Relaxed surfaces of CuV2Te4 (Fd-3m)

Miller indices refer to the conventional cell with roughly a = 11.3 Å. A slab's termination, or an adsorbate's site, needn't be the most stable one. Unless it was free, the lattice is the bulk crystal's, which may come from another functional.

A (311) slab (8 Cu, 32 Te and 16 V atoms, net moment 25.2 μB), relaxed in r2SCAN+rVV10 with the first 19 atoms held:
56
Lattice="7.9514 0 0 3.5528 13.1366 0 0 0 27.9055" pbc="T T F"
Cu 5.964 0.58 11.857
Te 5.67 11.261 12.212
Te 7.905 4.704 12.275
Te 3.74 4.805 12.322
Te 9.646 11.239 12.259
V 1.776 6.568 13.11
Te 7.764 8.331 13.898
Te 3.599 8.432 13.945
Te 1.858 1.898 13.961
Te 5.834 1.876 14.007
Cu 5.541 12.556 14.362
V 3.835 3.605 14.78
V 7.81 3.605 14.78
V 9.587 10.173 14.78
Cu 5.682 7.791 15.197
Te 1.835 5.334 15.553
Te 5.811 5.313 15.599
Te 7.623 11.915 15.615
Te 3.458 12.016 15.662
Te 5.946 0.875 6.918
Te 1.977 0.806 7.131
V 4.063 2.19 8.362
V 7.806 2.165 8.368
Te 5.926 4.112 8.582
Te 1.94 3.923 8.661
Te 3.578 10.824 8.843
Te 7.781 10.937 8.892
Cu 5.862 0.055 9.298
V 5.594 12.72 9.474
V 5.678 10.095 9.952
Te 9.632 7.864 10.324
Te 5.724 7.713 10.609
Te 8.085 1.072 10.696
Te 3.83 1.168 10.739
Cu 1.847 5.441 10.661
Cu 5.82 5.158 10.882
V 1.931 2.98 11.409
V 3.525 9.418 11.422
V 7.816 9.494 11.486
V 5.9 0.596 16.492
Te 9.501 9.013 17.236
Te 5.609 9.293 17.157
Te 4.027 2.462 17.318
Te 7.636 2.587 17.377
Cu 9.585 6.515 17.835
Cu 1.837 1.574 18.078
V 5.697 4.542 18.074
V 3.452 10.716 18.177
V 7.704 10.876 18.231
Te 5.523 12.375 18.891
Te 9.579 12.606 19.023
Te 3.786 5.99 19.134
Te 7.507 6.025 19.268
V 5.603 8.011 19.36
Te 3.724 9.455 20.486
Te 7.445 9.521 20.488

A (211) slab (10 Cu, 40 Te and 20 V atoms, net moment 31.5 μB), relaxed in r2SCAN+rVV10 with the first 22 atoms held:
70
Lattice="7.9514 0 0 -0.5639 19.3533 0 0 0 25.8965" pbc="T T F"
Te 5.952 4.721 11.741
Te 1.976 4.692 11.783
Cu 1.847 7.202 11.815
V 5.752 9.621 11.815
Cu 1.706 12.04 11.815
Te 1.576 14.55 11.846
V 1.494 19.297 11.815
Te 5.552 14.521 11.889
Te 0.095 1.544 12.895
Te 3.789 11.192 12.938
V -0.423 16.091 12.948
V 3.553 16.091 12.948
Te 3.881 1.636 12.959
Te 7.575 11.283 13.001
Te 1.554 17.66 14.008
Cu 5.964 0.788 14.082
V 1.917 3.207 14.082
Cu 5.823 5.626 14.082
Te 5.693 8.136 14.114
V 5.611 12.884 14.082
Te 5.529 17.631 14.05
Te 1.717 8.107 14.156
Te 1.777 8.522 7.029
Te 5.783 7.928 7.228
Te -0.294 14.412 8.167
Te 3.581 14.435 8.224
Te 3.819 4.776 8.39
Cu 1.937 6.523 8.54
Te -0.028 4.835 8.577
V 3.849 9.214 8.653
V 7.662 9.221 8.681
V 5.812 6.325 9.381
Te 5.735 11.024 9.392
V 1.636 13.455 9.426
Te 2.023 1.484 9.525
Te 6.008 1.816 9.522
Te 1.774 10.909 9.495
Cu 5.636 13.595 9.525
V 1.606 16.048 9.47
Cu 5.533 18.765 10.04
V 3.919 3.186 10.555
Te -0.325 17.586 10.61
V 0.135 3.086 10.657
Te 3.429 17.645 10.673
Te 3.99 7.829 10.819
Te 7.605 7.868 10.871
Te 0.004 4.842 15.079
Te 3.708 4.943 15.14
V 3.942 9.835 15.309
V 7.438 9.774 15.286
Te 3.788 14.61 15.285
Te 7.383 14.628 15.281
Cu 1.606 13.658 15.825
V 5.555 16.449 16.37
Te 5.825 1.557 16.537
Te 1.908 1.705 16.466
Te 1.68 11.294 16.507
Te 5.699 11.445 16.498
Cu 1.493 18.464 16.453
V 1.796 6.184 16.603
V 1.704 8.831 16.577
Cu 5.941 5.629 16.692
V 7.744 3.328 17.192
V 3.959 3.394 17.197
Te 7.554 7.823 17.496
Te 3.715 17.789 17.501
Te 3.813 7.956 17.552
Te -0.458 17.441 17.691
Te 1.852 4.504 18.649
Te 5.848 4.354 18.858

A (210) slab (10 Cu, 40 Te and 20 V atoms, net moment 31 μB), relaxed in r2SCAN+rVV10 with the first 22 atoms held:
70
Lattice="11.0439 0 0 -5.5219 12.7054 0 0 0 27.0625" pbc="T T F"
Cu 1.38 0.865 11.701
Te 5.496 5.244 12.253
V 2.761 5.329 12.323
Te -2.735 11.574 12.299
V 0 11.682 12.323
Te 2.735 11.789 12.346
Te 0.026 5.414 12.392
Cu 4.141 9.794 12.944
Te 5.548 1.468 13.496
Te 2.735 7.798 13.543
Te -0.026 1.638 13.636
V 8.283 1.553 13.566
V 0 7.906 13.566
Te -2.735 8.013 13.589
Cu 6.902 6.017 14.188
Te -0.026 10.397 14.74
Te 8.309 4.022 14.786
V 0 4.129 14.809
Te 2.735 4.237 14.833
V -2.761 10.482 14.809
Te 5.548 10.567 14.879
Cu 4.141 2.241 15.431
Te -0.498 7.853 7.199
Te 2.339 2.496 7.285
Te 5.741 7.883 7.301
V -2.823 8.118 8.105
Te 0.504 4.477 8.169
Te 2.951 10.501 8.497
Te 5.64 4.042 8.594
Te -2.783 10.588 8.759
Cu 1.259 8.608 8.949
V 5.595 10.078 8.927
V 3.101 4.203 9.138
Cu 1.152 2.202 9.497
Te 10.869 0.054 9.68
V 5.499 6.537 9.74
Te 5.477 0.229 9.832
Te 2.796 6.691 9.877
V 8.108 0.078 9.977
Te -2.747 6.496 10.076
Cu -0.972 4.411 10.26
Te 8.438 2.613 10.991
V 5.772 2.7 11.05
V -2.674 9.101 11.049
Te 0.035 9.212 11.141
Te 5.638 8.881 11.193
Te 2.956 2.824 11.316
Te 2.64 0.243 16.012
Te -0.001 6.609 16.032
Te 8.161 0.417 16.105
V 10.813 0.425 16.108
Te 5.486 6.991 16.098
V 2.734 6.712 16.219
Cu 1.226 11.099 16.859
V 8.557 2.959 17.151
V 5.57 9.632 17.232
Te 5.766 2.85 17.279
Te 0.135 2.895 17.302
Te -2.819 9.227 17.336
Te 2.933 9.211 17.29
Cu -1.99 6.841 17.538
V 4.463 0.656 17.949
V 5.444 5.361 18.103
V -3.048 11.675 18.425
Cu 3.607 3.26 18.615
Te 5.351 11.889 18.649
Te 2.958 5.662 18.803
Te 7.99 5.072 18.921
Te -0.239 11.2 18.931
Te 2.952 1.243 19.945
